Relaxed surfaces of Ni2Si3P3 (R-3)

Miller indices refer to the conventional cell with roughly a = 11.1 Å, c = 6.8 Å. A slab's termination, or an adsorbate's site, needn't be the most stable one. Unless it was free, the lattice is the bulk crystal's, which may come from another functional.

A (02-21) slab (12 Ni, 18 P and 18 Si atoms), relaxed in r2SCAN:
48
Lattice="7.8609 0 0 -0.0213 7.8609 0 0 0 25.7855" pbc="T T F"
P 5.726 6.323 6.912
Si 6.6 4.082 7.99
P 3.976 6.715 8.198
Si 6.777 0.092 8.272
P 1.144 0.017 8.365
Si 3.986 1.141 8.433
Ni 5.908 2.06 8.878
Ni 2.032 5.938 8.924
Ni 1.994 1.877 9.064
Ni 5.869 5.966 9.132
P 0.061 5.169 9.615
Si 0.029 2.663 9.748
P 2.719 3.916 9.667
Si 4.989 3.896 9.846
Si 5.127 1.213 10.866
P 2.797 1.145 10.956
Si 2.801 6.709 11.015
P 5.143 6.756 11.011
Si 2.75 3.974 12.044
Si 0.03 5.078 12.021
P 0.005 2.719 12.06
P 5.084 3.923 12.144
Ni 1.965 1.96 12.893
Ni 5.896 1.96 12.893
Ni 1.955 5.89 12.893
Ni 5.885 5.89 12.893
P 6.686 7.858 13.642
P 3.926 1.201 13.726
Si 1.159 7.807 13.741
Si 3.879 6.702 13.765
P 1.133 2.775 14.83
P 6.628 5.024 14.775
Si 1.108 5.072 14.77
Si 6.664 2.707 14.92
Si 6.802 0.024 15.94
Si 3.902 1.257 16.038
P 1.211 0.004 16.119
P 3.848 6.612 16.171
Ni 1.937 2.043 16.722
Ni 5.901 5.814 16.654
Ni 5.883 1.86 16.908
Ni 1.877 5.842 16.862
Si 7.805 2.779 17.352
P 2.786 3.903 17.42
Si 5.014 3.828 17.513
P 7.794 5.066 17.588
Si 5.17 7.699 17.796
P 6.044 5.458 18.874

A (02-21) slab (12 Ni, 18 P and 18 Si atoms), relaxed in r2SCAN with the first 16 atoms held:
48
Lattice="7.8609 0 0 -0.0213 7.8609 0 0 0 24.7026" pbc="T T F"
Si 2.764 3.977 10.92
P 0.003 2.713 10.976
P 5.097 3.92 11.017
Si 0.039 5.046 10.961
Ni 1.965 1.96 11.767
Ni 5.896 1.96 11.767
Ni 1.955 5.89 11.767
Ni 5.885 5.89 11.767
P 6.694 0 12.518
P 3.928 1.207 12.559
Si 3.87 6.735 12.573
Si 1.146 7.804 12.614
P 1.218 2.746 13.74
Si 1.115 5.079 13.683
P 6.643 5.094 13.726
Si 6.746 2.76 13.782
P 3.909 6.669 7.34
Si 3.94 1.079 7.352
P 1.065 7.859 7.473
Si 6.78 0.04 7.551
Ni 5.865 1.994 7.87
Ni 1.95 5.91 7.935
Ni 1.943 1.919 7.959
Ni 5.831 5.915 7.993
Si 7.805 2.81 8.645
P 2.709 3.911 8.585
P 7.815 5.122 8.596
Si 5.042 3.892 8.699
P 2.73 1.136 9.821
Si 5.109 1.181 9.769
Si 2.784 6.708 9.865
P 5.117 6.72 9.879
Si 6.763 0.027 14.868
Si 3.98 1.212 14.867
P 4.003 6.684 14.901
P 1.193 7.839 14.941
Ni 2.006 1.941 15.702
Ni 5.93 1.927 15.724
Ni 2.015 5.87 15.683
Ni 5.94 5.91 15.686
Si 5.061 3.894 15.991
P 2.904 3.909 16.079
Si 0.004 2.825 16.191
P 0.049 5.063 16.26
Si 3.171 6.874 17.317
Si 4.967 0.876 17.363
P 2.77 1.161 17.746
P 5.311 6.572 17.863

A (12-32) slab (20 Ni, 30 P and 30 Si atoms), relaxed in r2SCAN with the first 26 atoms held:
80
Lattice="7.8609 0 0 3.9091 12.4191 0 0 0 26.4193" pbc="T T F"
P 7.864 2.945 10.977
Si 6.725 11.335 11.136
P 9.057 11.308 11.1
Si 3.87 7.266 11.219
Ni 1.965 2.481 11.966
Ni 5.896 2.481 11.966
Si 3.969 10.115 12.712
Si 8.976 6.046 12.796
P 6.643 6.073 12.831
P 3.928 2.017 12.955
Si 6.694 9.089 13.012
P 9.027 9.065 13.121
Ni 5.885 11.172 13.21
Ni 9.816 11.172 13.21
P 6.694 0.859 13.298
Si 1.167 0.836 13.408
P 3.933 7.907 13.464
P 1.218 3.851 13.588
Si 6.746 3.878 13.623
Si 7.801 12.228 13.707
Ni 5.896 7.443 14.454
Ni 9.826 7.443 14.454
Si 3.991 2.658 15.2
Si 5.045 11.009 15.284
P 10.574 11.036 15.319
P 7.858 6.98 15.443
P 6.796 3.295 7.267
P 10.36 8.582 7.642
P 2.81 3.276 7.792
Si 4.058 0.293 8.035
Ni 5.943 1.376 8.243
Ni 2.093 1.269 8.314
Si 4.631 8.514 8.263
Si 4.969 3.449 8.472
P 5.02 11.779 8.471
Si 10.706 11.808 8.541
P 5.083 6.344 8.58
Si 2.823 6.576 8.697
Si 7.999 2.189 8.81
Ni 1.574 4.691 8.816
P 7.843 10.598 8.751
Ni 5.861 9.98 9.459
Ni 9.809 9.953 9.488
Si 5.116 1.103 10.326
P 2.802 1.131 10.385
Si 7.847 5.217 10.416
P 3.875 9.483 10.472
P 5.051 4.115 10.643
Si 2.774 4.183 10.715
Ni 5.85 6.224 10.723
Ni 9.792 6.256 10.714
P 6.672 8.327 10.805
Si 8.996 8.328 10.902
Si 6.735 1.634 15.524
P 1.207 1.605 15.623
Ni 2.02 3.723 15.716
Ni 5.918 3.688 15.673
P 2.875 5.807 15.687
Si 5.173 5.758 15.791
P 4.019 0.456 15.969
P 5.101 8.827 15.995
Si 2.79 8.802 16.091
Si 7.824 4.732 16.173
Ni 9.859 12.384 16.944
Ni 5.943 12.384 16.97
Si 7.97 7.554 17.661
P 3.984 11.715 17.682
Si 5.294 3.514 17.781
P 2.772 3.798 17.905
Si 2.958 6.47 17.882
Si 9.026 10.483 17.887
P 6.846 10.581 17.935
P 5.346 6.548 18.016
Ni 5.971 8.633 17.985
Si 3.135 1.518 18.177
Ni 8.717 5.29 18.163
Ni 9.936 8.494 18.183
Si 3.983 9.579 18.403
P 5.292 1.392 18.654
P 6.634 5.031 18.993

A (11-20) slab (8 Ni, 12 P and 12 Si atoms), relaxed in r2SCAN with the first 13 atoms held:
32
Lattice="6.8016 0 0 2.2836 6.4329 0 0 0 24.3262" pbc="T T F"
P 6.783 3.364 10.08
Si 5.53 5.336 10.108
Ni 5.672 1.608 10.933
P 3.647 2.591 10.904
Ni 3.413 4.825 10.933
P 0.895 0.625 10.961
Si 8.098 4.313 11.757
P 6.845 6.285 11.785
Si 2.267 1.665 12.541
Si 5.884 2.796 12.925
P 4.527 4.693 12.884
Ni 3.401 0 13.708
Ni 1.142 3.216 13.708
P 6.663 1.596 7.092
Si 3.576 6.403 7.516
Si 6.927 4.89 7.625
Ni 3.394 0.068 8.167
Ni 1.152 3.123 8.217
Si 5.58 0.546 8.848
P 2.393 4.928 8.828
Si 2.277 1.575 9.385
P 4.48 1.761 14.485
Si 3.178 3.69 14.485
Si 6.896 4.818 14.955
P 2.227 0.128 15.586
Si 1.036 2.16 15.694
Ni 5.717 1.624 16.306
P 8.397 5.97 16.275
Ni 3.463 4.814 16.415
P 5.44 3.822 16.454
Si 3.588 1.437 16.8
P 2.292 3.143 17.375

A (10-11) slab (8 Ni, 12 P and 12 Si atoms), relaxed in r2SCAN with the first 13 atoms held:
32
Lattice="6.8016 0 0 -2.259 6.4155 0 0 0 24.286" pbc="T T F"
Ni 3.401 0 10.638
Ni -1.129 3.208 10.638
Si 2.267 1.845 11.494
P 3.647 3.725 11.474
P -0.019 4.826 11.73
P 4.558 0.159 12.556
Si 5.884 2.08 12.664
Ni 1.142 1.613 13.421
Si 1.296 3.851 13.392
Ni 3.413 4.82 13.421
Si -1.272 5.79 13.45
Si 3.201 1.145 14.178
P 4.527 3.066 14.286
P -0.065 3.256 6.934
Si 1.254 5.039 7.355
Ni 3.368 4.808 7.874
Ni 1.099 1.623 7.972
Si 6.019 0.495 8.129
Si 3.075 2.645 8.091
Si -1.356 4.29 8.57
P -0.093 6.24 8.729
P 4.577 1.598 9.523
Si 2.299 4.588 9.817
P 0.92 2.704 9.863
P 0.13 4.879 15.14
P 3.319 5.874 15.429
Si 0.259 1.378 15.497
Ni 3.558 0.063 16.147
Ni -1.08 3.251 16.12
Si -1.72 5.273 16.738
P 5.012 1.465 16.882
P 1.66 0.734 17.201
